Relaxed structures from a DFT study of these cases, among others:
- the reaction Sn(CH3)3* + F* + CH4(g) → Sn(CH3)4* + HF(g) at a top Sn atom (originally bonded to 6 F) on SnF4(001)
- the reaction Sn(CH3)4* → Sn vacancy + Sn(CH3)4(g) at a top Sn atom (originally bonded to 6 F) on SnF4(001)
- the reaction Sn* + 4 F* → Sn vacancy + SnF4(g) at a top Sn atom (originally bonded to 6 F) on SnF4(001)
- the reaction Sn* + 4 F* + 4 CH4(g) → Sn vacancy + Sn(CH3)4(g) + 4 HF(g) at a top Sn atom (originally bonded to 6 F) on SnF4(001)
- the etch reaction SnF4(s) + 4 CH4(g) → Sn(CH3)4(g) + 4 HF(g) of bulk SnF4 (I4/mmm)
- the reaction Sn(CH3)3* + F* + Al(CH3)3(g) → Sn(CH3)4* + AlF(CH3)2(g) at a top Sn atom (originally bonded to 6 F) on SnF4(001)
- the reaction Sn* + 4 F* + 4 Al(CH3)3(g) → Sn vacancy + Sn(CH3)4(g) + 4 AlF(CH3)2(g) at a top Sn atom (originally bonded to 6 F) on SnF4(001)
- a top Sn atom (originally bonded to 6 F) carrying 3 CH3 (the surface has 3 F fewer) on SnF4(001)

They can include metastable forms and reference structures, such as a clean host or a free molecule. Learned potentials proposed many of the starting structures, and made any amorphous part.

A slab (4 C, 116 F, 12 H and 30 Sn atoms), relaxed in r2SCAN+rVV10 with the first 40 atoms held:
162
Lattice="12.8433 0 0 0.0001 12.8432 0 0 0 30" pbc="T T F"
F 6.421 -0.001 6
F 2.568 1.284 6
F 11.558 2.568 6
F 7.705 3.852 6
F 3.853 5.136 6
F 0 6.421 6
F 8.99 7.705 6
F 5.137 8.99 6
F 1.284 10.274 6
F 10.274 11.558 6
Sn 6.421 -0.001 7.871
F 4.495 0.642 7.851
F 10.916 0.641 7.852
Sn 2.568 1.284 7.872
F 0.641 1.926 7.852
F 7.064 1.926 7.851
Sn 11.558 2.568 7.872
F 3.21 3.21 7.852
F 9.632 3.211 7.852
Sn 7.705 3.852 7.872
F 5.779 4.495 7.852
F 12.201 4.494 7.852
Sn 3.852 5.137 7.872
F 1.926 5.779 7.852
F 8.348 5.779 7.852
Sn -0.001 6.421 7.871
F 4.495 7.063 7.851
F 10.916 7.063 7.852
Sn 8.99 7.705 7.872
F 0.642 8.347 7.852
F 7.063 8.348 7.852
Sn 5.137 8.989 7.872
F 3.21 9.632 7.852
F 9.633 9.632 7.852
Sn 1.284 10.274 7.872
F 5.779 10.916 7.852
F 12.201 10.916 7.852
Sn 10.274 11.558 7.872
F 1.927 12.2 7.852
F 8.348 12.2 7.852
F 6.426 6.423 9.727
F 6.421 0 9.759
F 2.562 1.285 9.764
F 5.097 2.52 9.834
F 11.562 2.559 9.76
F 1.293 3.839 9.845
F 7.703 3.835 9.763
F 3.843 5.124 9.758
F 10.294 5.137 9.781
F 12.84 6.421 9.761
F 2.545 7.702 9.769
F 9.001 7.718 9.759
F 5.143 9.006 9.762
F 11.541 9.005 9.849
F 1.277 10.284 9.761
F 7.751 10.323 9.848
F 3.847 11.618 9.843
F 10.28 11.557 9.764
F 12.838 -0.001 9.88
F 8.998 1.224 9.859
F 9.677 3.195 11.642
F 5.752 4.509 11.615
F 8.358 5.817 11.608
Sn 6.421 6.423 11.617
F 4.485 7.025 11.592
F 7.105 8.334 11.621
F 3.174 9.642 11.623
Sn 8.989 1.288 11.748
F 7.034 1.848 11.676
F 0.615 1.938 11.738
Sn 5.135 2.571 11.722
Sn 1.282 3.851 11.735
F 12.2 4.506 11.716
Sn 10.275 5.138 11.671
F 1.929 5.782 11.697
F 10.908 7.061 11.709
Sn 2.566 7.703 11.659
F 0.641 8.335 11.708
Sn 11.559 8.991 11.738
Sn 7.706 10.273 11.737
F 12.21 10.911 11.75
F 5.807 10.995 11.672
Sn 3.851 11.554 11.732
Sn -0.001 0.001 11.769
F 10.891 0.617 11.796
F 3.222 3.219 11.762
F 9.62 9.631 11.785
F 1.947 12.22 11.777
F 4.525 0.631 11.856
F 8.313 12.212 11.869
F 7.721 3.925 13.29
F 5.133 8.905 13.274
F 6.421 6.43 13.513
F 0.002 -0.001 13.648
F 8.845 1.467 13.638
F 5.314 2.671 13.609
F 1.295 3.917 13.618
F 10.203 5.116 13.562
F 2.644 7.72 13.55
F 11.553 8.928 13.621
F 7.51 10.188 13.627
F 1.342 10.254 13.643
F 3.986 11.365 13.619
F 2.532 1.355 13.673
F 11.521 2.571 13.681
F 3.922 5.238 13.66
F 0.007 6.422 13.666
F 8.919 7.619 13.697
F 10.258 11.507 13.729
Sn 5.136 9.078 15.143
Sn 7.73 3.754 15.16
F 4.517 0.687 15.504
F 5.91 4.626 15.508
Sn 3.92 5.195 15.546
F 3.211 9.509 15.538
Sn 1.26 10.304 15.536
F 12.188 10.884 15.497
F 10.961 0.634 15.613
Sn 2.715 1.28 15.578
F 0.7 1.952 15.554
Sn 11.624 2.532 15.573
F 3.261 3.31 15.591
F 9.641 3.287 15.571
F 12.23 4.493 15.554
F 8.327 5.606 15.626
F 1.992 5.856 15.599
Sn 0.011 6.421 15.556
F 10.876 6.989 15.603
F 4.544 7.224 15.616
Sn 8.944 7.643 15.584
F 6.951 8.238 15.555
F 0.63 8.351 15.552
F 9.613 9.529 15.632
Sn 10.186 11.552 15.641
F 1.942 12.195 15.562
F 8.393 12.177 15.729
F 5.616 10.509 16.237
F 7.161 2.382 16.287
F 2.469 1.383 17.442
F 11.544 2.646 17.44
F 4.051 5.292 17.411
F 0.015 6.423 17.429
F 8.834 7.491 17.445
F 1.352 10.226 17.406
H 7.739 10.398 17.5
F 10.571 11.397 17.482
H 5.526 0.23 17.571
H 8.814 1.032 17.603
C 7.822 10.35 18.587
C 5.497 0.096 18.653
C 8.883 0.956 18.689
H 8.813 10 18.87
H 4.75 12.181 18.892
H 9.894 0.673 18.974
H 7.07 9.661 18.972
H 5.196 1.037 19.115
H 8.645 1.928 19.124
Sn 7.439 12.338 19.34
C 7.512 12.229 21.501
H 8.507 11.926 21.823
H 7.28 0.364 21.922
H 6.782 11.503 21.857

A slab (4 C, 116 F, 12 H and 30 Sn atoms), relaxed in r2SCAN+rVV10 with the first 40 atoms held:
162
Lattice="12.8433 0 0 0.0001 12.8432 0 0 0 30" pbc="T T F"
F 6.421 -0.001 6
F 2.568 1.284 6
F 11.558 2.568 6
F 7.705 3.852 6
F 3.853 5.136 6
F 0 6.421 6
F 8.99 7.705 6
F 5.137 8.99 6
F 1.284 10.274 6
F 10.274 11.558 6
Sn 6.421 -0.001 7.871
F 4.495 0.642 7.851
F 10.916 0.641 7.852
Sn 2.568 1.284 7.872
F 0.641 1.926 7.852
F 7.064 1.926 7.851
Sn 11.558 2.568 7.872
F 3.21 3.21 7.852
F 9.632 3.211 7.852
Sn 7.705 3.852 7.872
F 5.779 4.495 7.852
F 12.201 4.494 7.852
Sn 3.852 5.137 7.872
F 1.926 5.779 7.852
F 8.348 5.779 7.852
Sn -0.001 6.421 7.871
F 4.495 7.063 7.851
F 10.916 7.063 7.852
Sn 8.99 7.705 7.872
F 0.642 8.347 7.852
F 7.063 8.348 7.852
Sn 5.137 8.989 7.872
F 3.21 9.632 7.852
F 9.633 9.632 7.852
Sn 1.284 10.274 7.872
F 5.779 10.916 7.852
F 12.201 10.916 7.852
Sn 10.274 11.558 7.872
F 1.927 12.2 7.852
F 8.348 12.2 7.852
F 0.046 0.014 9.812
F 6.417 0.005 9.758
F 2.578 1.289 9.763
F 11.559 2.57 9.761
F 1.287 3.841 9.842
F 7.699 3.85 9.763
F 3.855 5.124 9.76
F 10.259 5.114 9.838
F 6.438 6.409 9.794
F 12.839 6.415 9.761
F 2.548 7.697 9.778
F 8.995 7.696 9.76
F 5.131 9 9.763
F 11.567 8.973 9.775
F 1.286 10.278 9.76
F 7.699 10.277 9.763
F 3.844 11.608 9.848
F 10.273 11.566 9.762
F 8.96 1.321 9.85
F 5.154 2.529 9.911
F 10.93 0.671 11.645
F 4.481 7.027 11.625
F 7.09 8.35 11.644
F 9.622 9.614 11.63
F 3.15 9.651 11.64
F 12.238 10.902 11.624
Sn 8.996 1.282 11.741
F 0.647 1.918 11.749
F 3.213 3.225 11.743
Sn 1.285 3.849 11.732
F 5.796 4.497 11.731
F 12.196 4.481 11.71
Sn 10.274 5.134 11.727
F 1.923 5.787 11.714
F 8.348 5.783 11.73
Sn 6.423 6.418 11.684
F 10.923 7.066 11.694
Sn 2.569 7.701 11.668
F 0.64 8.337 11.708
Sn 11.562 8.987 11.665
Sn 7.71 10.272 11.653
F 5.807 10.983 11.682
Sn 3.853 11.554 11.737
F 8.289 12.214 11.665
Sn 0.005 12.842 11.702
F 7.057 1.87 11.844
Sn 5.137 2.571 11.8
F 9.612 3.206 11.777
F 1.939 12.218 11.785
F 4.541 0.614 11.854
F 5.145 8.994 13.299
F 10.255 11.516 13.322
F 9.045 1.085 13.631
F 1.275 3.908 13.616
F 10.318 5.178 13.611
F 6.375 6.518 13.569
F 2.639 7.775 13.56
F 8.98 7.805 13.585
F 11.53 9.059 13.556
F 7.681 10.357 13.56
F 3.931 11.38 13.631
F 12.722 12.76 13.588
F 2.548 1.297 13.706
F 11.533 2.526 13.664
F 5.115 2.632 13.679
F 7.729 3.863 13.716
F 3.874 5.247 13.723
F 12.841 6.465 13.658
F 1.188 10.301 13.681
Sn 5.071 9.061 15.18
Sn 10.21 11.588 15.196
F 8.342 5.809 15.431
F 0.676 1.921 15.482
Sn 12.817 6.433 15.548
Sn 8.935 7.707 15.474
F 6.977 8.363 15.456
F 9.694 9.656 15.493
F 10.993 0.549 15.588
Sn 2.678 1.28 15.616
Sn 11.616 2.546 15.558
F 9.722 3.243 15.599
Sn 7.715 3.791 15.626
F 12.245 4.49 15.585
F 5.799 4.626 15.643
Sn 3.867 5.183 15.613
F 1.94 5.902 15.569
F 10.877 7.08 15.558
F 0.529 8.399 15.563
F 3.114 9.516 15.565
Sn 1.215 10.309 15.57
F 1.827 12.204 15.582
F 4.447 0.601 15.693
F 3.162 3.304 15.656
F 4.523 7.215 15.67
F 12.031 10.94 15.701
F 7.166 1.981 15.796
F 8.779 12.026 16.318
F 5.515 10.41 16.404
H 6.275 12.507 17.214
F 8.888 7.832 17.344
F 11.643 2.477 17.43
H 5.277 2.573 17.41
F 12.806 6.457 17.422
F 1.194 10.268 17.443
F 2.334 1.343 17.473
F 7.883 4.235 17.456
F 3.805 5.375 17.476
H 8.903 1.423 17.806
C 6.138 12.258 18.267
C 5.308 2.73 18.489
H 5.098 12.006 18.469
H 6.802 11.453 18.574
H 5.641 3.743 18.703
C 8.74 1.572 18.874
H 4.308 2.578 18.894
H 9.059 2.577 19.143
Sn 6.654 1.262 19.29
H 9.334 0.843 19.425
C 6.315 0.988 21.404
H 5.269 0.739 21.581
H 6.945 0.186 21.785
H 6.555 1.911 21.932

A slab (4 C, 116 F, 12 H and 30 Sn atoms), relaxed in r2SCAN+rVV10 with the first 40 atoms held:
162
Lattice="12.8433 0 0 0.0001 12.8432 0 0 0 30" pbc="T T F"
F 6.421 -0.001 6
F 2.568 1.284 6
F 11.558 2.568 6
F 7.705 3.852 6
F 3.853 5.136 6
F 0 6.421 6
F 8.99 7.705 6
F 5.137 8.99 6
F 1.284 10.274 6
F 10.274 11.558 6
Sn 6.421 -0.001 7.871
F 4.495 0.642 7.851
F 10.916 0.641 7.852
Sn 2.568 1.284 7.872
F 0.641 1.926 7.852
F 7.064 1.926 7.851
Sn 11.558 2.568 7.872
F 3.21 3.21 7.852
F 9.632 3.211 7.852
Sn 7.705 3.852 7.872
F 5.779 4.495 7.852
F 12.201 4.494 7.852
Sn 3.852 5.137 7.872
F 1.926 5.779 7.852
F 8.348 5.779 7.852
Sn -0.001 6.421 7.871
F 4.495 7.063 7.851
F 10.916 7.063 7.852
Sn 8.99 7.705 7.872
F 0.642 8.347 7.852
F 7.063 8.348 7.852
Sn 5.137 8.989 7.872
F 3.21 9.632 7.852
F 9.633 9.632 7.852
Sn 1.284 10.274 7.872
F 5.779 10.916 7.852
F 12.201 10.916 7.852
Sn 10.274 11.558 7.872
F 1.927 12.2 7.852
F 8.348 12.2 7.852
F 6.427 6.424 9.728
F 6.421 0 9.759
F 2.562 1.286 9.764
F 5.1 2.52 9.832
F 11.561 2.559 9.76
F 1.292 3.841 9.844
F 7.704 3.835 9.762
F 3.844 5.124 9.758
F 10.294 5.137 9.782
F 12.84 6.422 9.761
F 2.546 7.702 9.769
F 9.002 7.717 9.759
F 5.144 9.007 9.762
F 11.542 9.006 9.849
F 1.277 10.283 9.761
F 7.752 10.322 9.848
F 3.847 11.618 9.841
F 10.28 11.557 9.763
F 8.997 1.226 9.86
F 12.838 12.841 9.88
F 9.677 3.195 11.646
F 5.755 4.509 11.614
F 8.358 5.816 11.61
Sn 6.422 6.423 11.618
F 4.486 7.026 11.592
F 7.107 8.334 11.622
F 3.177 9.641 11.621
Sn 8.989 1.287 11.75
F 7.034 1.848 11.68
F 0.612 1.939 11.734
Sn 5.135 2.571 11.721
Sn 1.283 3.851 11.733
F 12.2 4.507 11.718
Sn 10.276 5.138 11.672
F 1.929 5.782 11.697
F 10.908 7.062 11.709
Sn 2.567 7.703 11.66
F 0.642 8.336 11.708
Sn 11.56 8.991 11.739
Sn 7.707 10.273 11.737
F 5.808 10.995 11.671
Sn 3.852 11.554 11.73
Sn 0 0.001 11.768
F 10.892 0.617 11.795
F 3.223 3.222 11.756
F 9.621 9.633 11.787
F 12.209 10.911 11.751
F 1.946 12.219 11.776
F 4.525 0.631 11.854
F 8.314 12.212 11.867
F 7.721 3.923 13.297
F 5.137 8.906 13.278
F 6.423 6.431 13.513
F 0.002 -0.001 13.648
F 8.847 1.461 13.64
F 5.307 2.676 13.607
F 1.296 3.919 13.617
F 10.204 5.116 13.564
F 2.645 7.721 13.55
F 11.553 8.929 13.622
F 1.346 10.25 13.64
F 7.513 10.189 13.626
F 3.985 11.363 13.617
F 2.523 1.361 13.66
F 11.522 2.567 13.684
F 3.926 5.242 13.658
F 0.009 6.426 13.666
F 8.923 7.616 13.698
F 10.254 11.516 13.738
Sn 5.142 9.078 15.147
Sn 7.736 3.759 15.166
F 4.522 0.685 15.463
F 12.236 4.494 15.548
F 5.915 4.629 15.509
Sn 3.924 5.196 15.544
F 3.217 9.511 15.538
Sn 1.264 10.305 15.533
F 12.193 10.886 15.491
F 10.958 0.637 15.624
Sn 2.722 1.28 15.563
F 0.706 1.95 15.556
Sn 11.631 2.532 15.575
F 3.265 3.31 15.584
F 9.646 3.289 15.573
F 8.332 5.61 15.634
F 1.996 5.858 15.598
Sn 0.016 6.422 15.556
F 10.88 6.988 15.606
F 4.548 7.224 15.62
Sn 8.95 7.645 15.585
F 6.957 8.238 15.554
F 0.633 8.352 15.554
F 9.621 9.528 15.63
Sn 10.192 11.55 15.65
F 1.948 12.195 15.551
F 8.391 12.15 15.756
F 5.625 10.502 16.25
F 7.169 2.39 16.299
F 2.489 1.376 17.429
F 11.557 2.656 17.442
F 4.052 5.288 17.41
F 0.022 6.42 17.428
F 8.836 7.505 17.446
F 1.355 10.232 17.403
H 5.608 0.19 17.46
F 10.589 11.385 17.487
H 8.901 1.067 17.608
H 7.749 10.401 17.567
C 5.559 0.195 18.549
C 8.963 0.975 18.693
C 7.832 10.398 18.655
H 5.307 1.203 18.881
H 8.821 10.053 18.948
H 4.765 12.362 18.868
H 9.962 0.647 18.974
H 8.769 1.952 19.138
H 7.077 9.727 19.066
Sn 7.457 12.415 19.328
C 7.418 12.389 21.494
H 6.642 11.704 21.835
H 7.2 0.548 21.861
H 8.383 12.064 21.883

A slab (4 C, 116 F, 12 H and 30 Sn atoms), relaxed in r2SCAN+rVV10 with the first 40 atoms held:
162
Lattice="12.8433 0 0 0.0001 12.8432 0 0 0 30" pbc="T T F"
F 6.421 -0.001 6
F 2.568 1.284 6
F 11.558 2.568 6
F 7.705 3.852 6
F 3.853 5.136 6
F 0 6.421 6
F 8.99 7.705 6
F 5.137 8.99 6
F 1.284 10.274 6
F 10.274 11.558 6
Sn 6.421 -0.001 7.871
F 4.495 0.642 7.851
F 10.916 0.641 7.852
Sn 2.568 1.284 7.872
F 0.641 1.926 7.852
F 7.064 1.926 7.851
Sn 11.558 2.568 7.872
F 3.21 3.21 7.852
F 9.632 3.211 7.852
Sn 7.705 3.852 7.872
F 5.779 4.495 7.852
F 12.201 4.494 7.852
Sn 3.852 5.137 7.872
F 1.926 5.779 7.852
F 8.348 5.779 7.852
Sn -0.001 6.421 7.871
F 4.495 7.063 7.851
F 10.916 7.063 7.852
Sn 8.99 7.705 7.872
F 0.642 8.347 7.852
F 7.063 8.348 7.852
Sn 5.137 8.989 7.872
F 3.21 9.632 7.852
F 9.633 9.632 7.852
Sn 1.284 10.274 7.872
F 5.779 10.916 7.852
F 12.201 10.916 7.852
Sn 10.274 11.558 7.872
F 1.927 12.2 7.852
F 8.348 12.2 7.852
F 6.427 6.424 9.727
F 6.421 0 9.759
F 2.562 1.285 9.764
F 5.099 2.52 9.831
F 11.561 2.559 9.76
F 1.291 3.84 9.844
F 7.704 3.835 9.763
F 3.844 5.124 9.758
F 10.294 5.136 9.782
F 12.84 6.422 9.761
F 2.546 7.701 9.769
F 9.002 7.718 9.759
F 5.144 9.006 9.762
F 11.541 9.005 9.85
F 1.277 10.283 9.761
F 7.752 10.322 9.849
F 3.847 11.617 9.841
F 10.279 11.557 9.763
F 8.997 1.224 9.861
F 12.837 12.841 9.88
F 9.678 3.193 11.646
F 5.754 4.509 11.612
F 8.359 5.817 11.608
Sn 6.422 6.422 11.617
F 4.486 7.027 11.593
F 7.106 8.333 11.623
F 3.177 9.64 11.622
F 7.033 1.847 11.678
F 0.61 1.939 11.734
Sn 5.134 2.571 11.72
Sn 1.282 3.85 11.734
F 12.199 4.506 11.718
Sn 10.275 5.137 11.672
F 1.929 5.781 11.697
F 10.908 7.06 11.709
Sn 2.567 7.702 11.66
F 0.642 8.335 11.707
Sn 11.559 8.991 11.739
Sn 7.706 10.273 11.739
F 5.808 10.995 11.672
Sn 3.851 11.554 11.73
Sn 12.842 0.001 11.769
F 10.89 0.615 11.797
Sn 8.988 1.287 11.751
F 3.222 3.221 11.757
F 9.62 9.631 11.788
F 12.208 10.911 11.752
F 1.945 12.218 11.775
F 4.524 0.631 11.854
F 8.313 12.211 11.87
F 7.722 3.924 13.292
F 5.135 8.905 13.28
F 6.424 6.429 13.513
F 8.843 1.464 13.641
F 5.31 2.677 13.606
F 1.296 3.917 13.617
F 10.203 5.115 13.563
F 2.644 7.718 13.55
F 11.553 8.926 13.622
F 1.345 10.247 13.638
F 7.511 10.187 13.628
F 3.983 11.365 13.617
F 0.001 12.841 13.648
F 2.517 1.36 13.658
F 11.521 2.565 13.684
F 3.928 5.24 13.657
F 0.009 6.423 13.666
F 8.925 7.616 13.698
F 10.25 11.512 13.739
Sn 5.144 9.074 15.149
Sn 7.736 3.755 15.161
F 4.521 0.685 15.455
F 12.238 4.489 15.549
F 5.916 4.625 15.509
Sn 3.925 5.192 15.543
F 3.218 9.509 15.536
Sn 1.265 10.302 15.532
F 12.194 10.885 15.488
F 10.95 0.635 15.621
Sn 2.721 1.277 15.561
F 0.703 1.943 15.558
Sn 11.629 2.529 15.576
F 3.263 3.307 15.581
F 9.646 3.289 15.573
F 8.331 5.606 15.631
F 1.998 5.856 15.597
Sn 0.017 6.418 15.556
F 10.881 6.98 15.607
F 4.549 7.221 15.621
Sn 8.952 7.64 15.585
F 6.96 8.235 15.554
F 0.632 8.35 15.553
F 9.628 9.521 15.637
F 1.949 12.192 15.551
Sn 10.191 11.545 15.651
F 8.389 12.138 15.761
F 7.167 2.38 16.287
F 5.626 10.492 16.26
H 5.616 0.149 17.432
F 2.494 1.374 17.428
F 11.554 2.652 17.443
F 4.052 5.282 17.409
F 0.024 6.417 17.428
F 8.836 7.496 17.447
F 1.356 10.229 17.402
F 10.597 11.386 17.486
H 8.891 1.062 17.603
H 7.759 10.37 17.59
C 5.552 0.162 18.52
C 8.951 0.973 18.689
C 7.848 10.387 18.677
H 5.287 1.17 18.842
H 4.763 12.323 18.835
H 9.95 0.649 18.972
H 8.845 10.063 18.969
H 8.753 1.951 19.131
H 7.108 9.709 19.104
Sn 7.449 12.408 19.322
C 7.382 12.409 21.489
H 7.151 0.572 21.84
H 6.606 11.723 21.828
H 8.343 12.097 21.893

A slab (4 C, 116 F, 12 H and 30 Sn atoms), relaxed in r2SCAN+rVV10 with the first 40 atoms held:
162
Lattice="12.8433 0 0 0.0001 12.8432 0 0 0 30" pbc="T T F"
F 6.421 -0.001 6
F 2.568 1.284 6
F 11.558 2.568 6
F 7.705 3.852 6
F 3.853 5.136 6
F 0 6.421 6
F 8.99 7.705 6
F 5.137 8.99 6
F 1.284 10.274 6
F 10.274 11.558 6
Sn 6.421 -0.001 7.871
F 4.495 0.642 7.851
F 10.916 0.641 7.852
Sn 2.568 1.284 7.872
F 0.641 1.926 7.852
F 7.064 1.926 7.851
Sn 11.558 2.568 7.872
F 3.21 3.21 7.852
F 9.632 3.211 7.852
Sn 7.705 3.852 7.872
F 5.779 4.495 7.852
F 12.201 4.494 7.852
Sn 3.852 5.137 7.872
F 1.926 5.779 7.852
F 8.348 5.779 7.852
Sn -0.001 6.421 7.871
F 4.495 7.063 7.851
F 10.916 7.063 7.852
Sn 8.99 7.705 7.872
F 0.642 8.347 7.852
F 7.063 8.348 7.852
Sn 5.137 8.989 7.872
F 3.21 9.632 7.852
F 9.633 9.632 7.852
Sn 1.284 10.274 7.872
F 5.779 10.916 7.852
F 12.201 10.916 7.852
Sn 10.274 11.558 7.872
F 1.927 12.2 7.852
F 8.348 12.2 7.852
F 0.027 0.016 9.763
F 6.41 0.003 9.759
F 2.584 1.279 9.763
F 8.957 1.325 9.809
F 11.552 2.58 9.759
F 1.292 3.846 9.821
F 7.697 3.856 9.762
F 3.864 5.136 9.761
F 10.256 5.126 9.836
F -0.001 6.416 9.761
F 2.581 7.711 9.832
F 8.98 7.695 9.76
F 5.134 8.997 9.763
F 11.564 8.96 9.755
F 1.306 10.268 9.759
F 7.655 10.259 9.815
F 10.263 11.558 9.763
F 5.158 2.555 9.859
F 6.425 6.443 9.861
F 3.885 11.559 9.86
F 10.932 0.69 11.598
Sn 11.563 8.989 11.644
F 9.611 9.564 11.604
F 12.264 10.892 11.568
F 8.266 12.229 11.627
Sn 0.004 0 11.653
Sn 8.996 1.286 11.699
F 0.614 1.928 11.691
Sn 5.136 2.578 11.747
F 3.214 3.219 11.708
Sn 1.284 3.849 11.712
F 5.805 4.49 11.737
F 12.193 4.484 11.692
Sn 10.275 5.137 11.725
F 1.928 5.779 11.699
F 8.355 5.795 11.734
F 4.5 7.078 11.741
F 10.927 7.066 11.707
Sn 2.57 7.702 11.722
F 0.634 8.336 11.696
F 3.21 9.635 11.739
Sn 7.713 10.276 11.704
Sn 3.849 11.557 11.748
F 1.923 12.198 11.7
F 4.561 0.621 11.782
F 7.061 1.891 11.81
F 9.601 3.21 11.754
Sn 6.424 6.427 11.75
F 7.038 8.377 11.779
F 5.802 10.955 11.822
F 10.33 11.521 13.169
F 11.514 9.08 13.538
F 12.724 12.759 13.539
F 9.036 1.062 13.588
F 2.447 1.315 13.581
F 5.117 2.55 13.635
F 11.494 2.525 13.635
F 1.246 3.9 13.595
F 3.869 5.147 13.642
F 10.307 5.151 13.61
F 6.44 6.42 13.634
F 2.529 7.727 13.608
F 7.887 10.424 13.597
F 3.816 11.589 13.637
F 7.76 3.83 13.734
F 12.825 6.425 13.654
F 8.981 7.756 13.654
F 5.14 9.052 13.748
F 1.186 10.27 13.665
H 5.265 0.393 14.991
Sn 10.216 11.533 15.039
F 0.669 1.897 15.424
F 10.974 0.501 15.501
Sn 2.675 1.265 15.501
Sn 11.612 2.494 15.525
Sn 3.88 5.176 15.538
Sn 12.838 6.388 15.543
F 10.908 7.037 15.549
F 4.497 7.097 15.503
Sn 8.977 7.685 15.544
F 9.747 9.631 15.519
F 9.723 3.221 15.639
F 3.117 3.315 15.588
Sn 7.736 3.784 15.64
F 12.239 4.439 15.607
F 5.788 4.487 15.619
F 8.379 5.768 15.566
F 1.943 5.855 15.57
F 7.067 8.317 15.632
F 0.544 8.362 15.572
Sn 1.213 10.28 15.554
F 12.022 10.925 15.618
F 1.753 12.199 15.579
Sn 5.134 9.056 15.653
F 3.131 9.654 15.656
F 7.192 1.96 15.843
C 4.654 0.607 15.862
F 5.795 10.834 15.909
F 8.734 12.021 16.07
H 5.136 1.447 16.375
H 4.551 12.505 16.406
F 2.276 1.378 17.399
F 11.601 2.345 17.397
F 3.868 5.214 17.422
F 12.822 6.404 17.418
F 9.068 7.801 17.416
F 1.09 10.292 17.431
F 7.775 4.079 17.514
F 4.978 8.756 17.521
H 7.843 0.559 17.83
H 7.418 11.707 18.202
H 5.665 3.121 18.462
H 4.136 10.861 18.491
C 7.315 12.743 18.514
Sn 5.274 0.461 18.55
H 3.902 2.782 18.595
H 2.858 12.127 18.586
C 4.898 2.513 18.939
C 3.828 11.799 18.951
H 7.708 0.033 19.524
H 4.958 2.661 20.019
H 3.777 11.662 20.033

A molecule (4 C, 12 H and 1 Sn atoms), relaxed in r2SCAN+rVV10:
17
pbc="F F F"
Sn 0.001 0.001 0
C 1.315 -0.286 1.682
H 2.311 0.094 1.456
H 0.933 0.241 2.556
H 1.394 -1.346 1.923
C -1.968 -0.719 0.499
H -2.64 -0.604 -0.351
H -1.929 -1.773 0.771
H -2.373 -0.158 1.341
C -0.102 2.097 -0.485
H -0.776 2.258 -1.326
H -0.47 2.666 0.368
H 0.885 2.472 -0.754
C 0.755 -1.091 -1.696
H 0.841 -2.151 -1.458
H 0.084 -0.98 -2.548
H 1.74 -0.719 -1.98
